Relaxed structures: P63/mmc Hf(0001) on P3121 IrGe4(0001)

4 cells of Hf(0001) on 1 of IrGe4(0001), with [2-1-10] along [11-20]; the film is strained by −2.5% and −2.5% in the plane and +1.0% along its normal. The learned potential PET-MAD placed the film on the substrate, for up to three pairs of terminations. DFT then relaxed up to 6 Å on each side of the interface, with the rest of the substrate held and the rest of the film rigid, and the same atoms of each slab alone.

The interface (20 Ge, 20 Hf and 5 Ir atoms), relaxed in r2SCAN+rVV10:
45
Lattice="6.2061 0 0 -3.103 5.3746 0 0 0 38.4" pbc="T T F"
Ge 6.054 0.137 7.203
Ge 0.244 5.097 7.259
Ge -0.098 2.642 8.154
Ir 2.084 3.762 8.812
Ge 2.29 1.302 9.068
Ge -0.207 0.452 9.945
Ge -1.895 3.331 9.897
Ge 0.876 3.957 10.895
Ir 1.962 0.026 11.294
Ge 4.075 1.413 11.608
Ge 1.193 2.066 12.566
Ge 2.869 4.969 12.566
Ge -0.797 4.197 13.476
Ir -0.983 1.703 13.863
Ge 2.968 2.777 14.25
Ge 0.725 5.353 15.136
Ge 0.442 0.004 15.169
Ge -0.11 2.547 16.078
Ir 2.112 3.659 16.465
Ge 2.33 1.171 16.779
Ge -1.876 3.394 17.642
Ge -0.203 0.375 17.808
Ge 1.012 3.894 18.838
Ge 3.998 1.382 19.039
Ir -1.099 5.329 18.952
Hf 0.27 0.156 20.917
Hf -1.135 2.971 20.924
Hf 1.922 2.658 21.079
Hf 3.509 0.077 21.296
Hf 3.467 3.676 23.487
Hf 1.895 0.959 23.627
Hf 5.05 1.032 23.58
Hf 0.388 3.616 23.623
Hf 0.365 0.083 26.165
Hf 3.469 0.083 26.165
Hf -1.186 2.77 26.165
Hf 1.917 2.77 26.165
Hf 1.915 0.977 28.744
Hf 5.018 0.977 28.744
Hf 0.364 3.664 28.744
Hf 3.467 3.664 28.744
Hf 0.36 0.081 31.201
Hf 3.463 0.081 31.201
Hf -1.191 2.769 31.201
Hf 1.912 2.769 31.201

The slab of P3121 IrGe4(0001) alone (20 Ge and 5 Ir atoms), relaxed in r2SCAN+rVV10:
25
Lattice="6.2061 0 0 -3.103 5.3746 0 0 0 25.6" pbc="T T F"
Ge 6.054 0.137 6.718
Ge 0.244 5.097 6.774
Ge -0.098 2.642 7.669
Ir 2.084 3.762 8.327
Ge 2.29 1.302 8.583
Ge -1.895 3.331 9.412
Ge -0.207 0.452 9.46
Ge 0.876 3.957 10.41
Ir 1.962 0.026 10.809
Ge 4.075 1.413 11.123
Ge 1.193 2.066 12.081
Ge 2.869 4.969 12.081
Ge -0.797 4.197 12.991
Ir -0.983 1.703 13.378
Ge 2.973 2.827 13.719
Ge 0.74 5.369 14.644
Ge 0.459 0.039 14.756
Ge -0.162 2.522 15.639
Ir 2.108 3.678 15.946
Ge 2.349 1.189 16.294
Ge 4.24 3.324 17.231
Ge 5.889 0.501 17.523
Ge 0.869 4.135 18.021
Ir -1.15 5.355 18.331
Ge 3.834 1.439 18.929

The strained slab of P63/mmc Hf(0001) alone (20 Hf atoms), relaxed in r2SCAN+rVV10:
20
Lattice="6.2061 0 0 -3.103 5.3746 0 0 0 24" pbc="T T F"
Hf 0.314 0.072 6.987
Hf 3.417 0.073 6.988
Hf -1.238 2.76 6.987
Hf 1.866 2.76 6.988
Hf 1.859 0.973 9.381
Hf 4.962 0.973 9.381
Hf 0.307 3.66 9.381
Hf 3.41 3.66 9.381
Hf 0.31 0.076 12.001
Hf 3.413 0.076 12.001
Hf -1.242 2.764 12.001
Hf 1.861 2.764 12.001
Hf 1.86 0.97 14.58
Hf 4.963 0.97 14.58
Hf 0.308 3.657 14.58
Hf 3.411 3.657 14.58
Hf 0.305 0.074 17.036
Hf 3.408 0.074 17.036
Hf -1.247 2.762 17.036
Hf 1.856 2.762 17.036

The interface (20 Ge, 20 Hf and 5 Ir atoms), relaxed in r2SCAN+rVV10:
45
Lattice="6.2061 0 0 -3.103 5.3746 0 0 0 38.4" pbc="T T F"
Ge 0.053 0.194 7.038
Ge -0.063 2.762 7.746
Ir 2.139 3.742 8.391
Ge 2.071 1.224 8.551
Ge -1.901 3.334 9.498
Ge -0.287 0.524 9.569
Ge 0.871 3.933 10.437
Ir 1.958 0.016 10.872
Ge 4.027 1.428 11.203
Ge 2.849 4.946 12.125
Ge 1.18 2.057 12.152
Ge -0.797 4.197 13.054
Ir -0.983 1.703 13.441
Ge 2.97 2.788 13.828
Ge -2.607 5.368 14.662
Ge 0.726 5.365 14.727
Ge -0.14 2.587 15.684
Ir 2.121 3.674 16.034
Ge 2.421 1.21 16.444
Ge -0.092 0.384 17.169
Ge -1.896 3.419 17.367
Ge 1.063 3.974 18.353
Ir 2.057 0.058 18.68
Ge 3.813 1.766 19.153
Ge 0.224 1.748 19.272
Hf 3.543 4.442 20.753
Hf 0.456 4.461 21.021
Hf 2.04 1.719 21.283
Hf 5.086 1.685 21.558
Hf 2.018 3.634 23.57
Hf -1.112 3.665 23.692
Hf 0.498 0.881 23.814
Hf 3.518 0.876 23.861
Hf 1.997 1.803 26.325
Hf 5.1 1.803 26.325
Hf 0.445 4.49 26.325
Hf 3.548 4.49 26.325
Hf 0.446 0.905 28.904
Hf 3.55 0.905 28.904
Hf -1.105 3.592 28.904
Hf 1.998 3.592 28.904
Hf 1.996 1.798 31.36
Hf 5.099 1.798 31.36
Hf 0.444 4.485 31.36
Hf 3.547 4.485 31.36

The slab of P3121 IrGe4(0001) alone (20 Ge and 5 Ir atoms), relaxed in r2SCAN+rVV10:
25
Lattice="6.2061 0 0 -3.103 5.3746 0 0 0 25.92" pbc="T T F"
Ge 0.053 0.194 6.659
Ge -0.063 2.762 7.367
Ir 2.139 3.742 8.012
Ge 2.071 1.224 8.172
Ge -1.901 3.334 9.119
Ge -0.287 0.524 9.19
Ge 0.871 3.933 10.058
Ir 1.958 0.016 10.493
Ge 4.027 1.428 10.825
Ge 2.849 4.946 11.746
Ge 1.18 2.057 11.774
Ge -0.797 4.197 12.675
Ir -0.983 1.703 13.062
Ge 2.97 2.788 13.45
Ge 0.748 5.345 14.331
Ge -2.619 5.37 14.359
Ge -0.138 2.49 15.325
Ir 2.124 3.68 15.665
Ge 2.33 1.19 15.976
Ge 5.913 0.362 17.022
Ge 4.228 3.363 17.067
Ge 0.669 3.82 17.767
Ir 2.002 0.125 18.104
Ge 4.063 1.378 18.622
Ge 0.43 1.662 19.228

The interface (20 Ge, 20 Hf and 5 Ir atoms), relaxed in r2SCAN+rVV10:
45
Lattice="6.2061 0 0 -3.103 5.3746 0 0 0 38.4" pbc="T T F"
Ge -0.663 4.074 7.268
Ir 5.201 1.736 7.843
Ge 3.108 2.879 8.108
Ge 0.571 0.032 8.569
Ge 0.758 5.355 8.93
Ge -0.137 2.627 9.871
Ir 2.129 3.672 10.241
Ge 2.249 1.132 10.53
Ge -0.214 0.408 11.41
Ge 4.279 3.324 11.512
Ge 0.93 3.966 12.405
Ir 1.966 0 12.792
Ge 4.033 1.408 13.179
Ge 1.193 2.066 14.089
Ge 2.869 4.969 14.089
Ge -0.739 4.253 15.053
Ir -0.971 1.748 15.396
Ge 2.961 2.734 15.817
Ge -2.628 5.338 16.525
Ge 3.882 0.033 16.806
Ge 0.099 2.641 17.501
Ir 2.272 3.666 18.063
Ge 2.752 1.205 18.766
Ge 0.177 0.469 18.961
Ge -1.613 3.553 18.954
Hf 0.178 2.62 20.819
Hf 1.638 5.296 21.018
Hf 3.207 2.641 21.099
Hf -1.366 5.312 21.144
Hf 4.815 1.718 23.483
Hf 0.158 4.372 23.52
Hf 1.679 1.734 23.55
Hf 3.238 4.415 23.579
Hf 0.144 2.615 26.124
Hf 3.247 2.615 26.124
Hf -1.407 5.302 26.124
Hf 1.696 5.302 26.124
Hf 1.697 1.717 28.703
Hf 4.8 1.717 28.703
Hf 0.145 4.404 28.703
Hf 3.248 4.404 28.703
Hf 0.143 2.61 31.16
Hf 3.246 2.61 31.16
Hf -1.408 5.297 31.16
Hf 1.695 5.297 31.16

The slab of P3121 IrGe4(0001) alone (20 Ge and 5 Ir atoms), relaxed in r2SCAN+rVV10:
25
Lattice="6.2061 0 0 -3.103 5.3746 0 0 0 25.6" pbc="T T F"
Ge -0.663 4.074 6.706
Ir 5.201 1.736 7.281
Ge 3.108 2.879 7.546
Ge 0.571 0.032 8.006
Ge 0.758 5.355 8.368
Ge -0.137 2.627 9.309
Ir 2.129 3.672 9.678
Ge 2.249 1.132 9.968
Ge -0.214 0.408 10.847
Ge 4.279 3.324 10.95
Ge 0.93 3.966 11.843
Ir 1.966 0 12.23
Ge 4.033 1.408 12.617
Ge 1.193 2.066 13.526
Ge 2.869 4.969 13.526
Ge -0.8 4.26 14.508
Ir -0.958 1.728 14.803
Ge 2.993 2.752 15.176
Ge 3.868 0.017 16.147
Ge 0.504 0.062 16.122
Ge -0.053 2.647 17.04
Ir 2.212 3.677 17.276
Ge 2.41 1.257 17.889
Ge 4.335 2.754 18.854
Ge -2.709 5.162 18.852
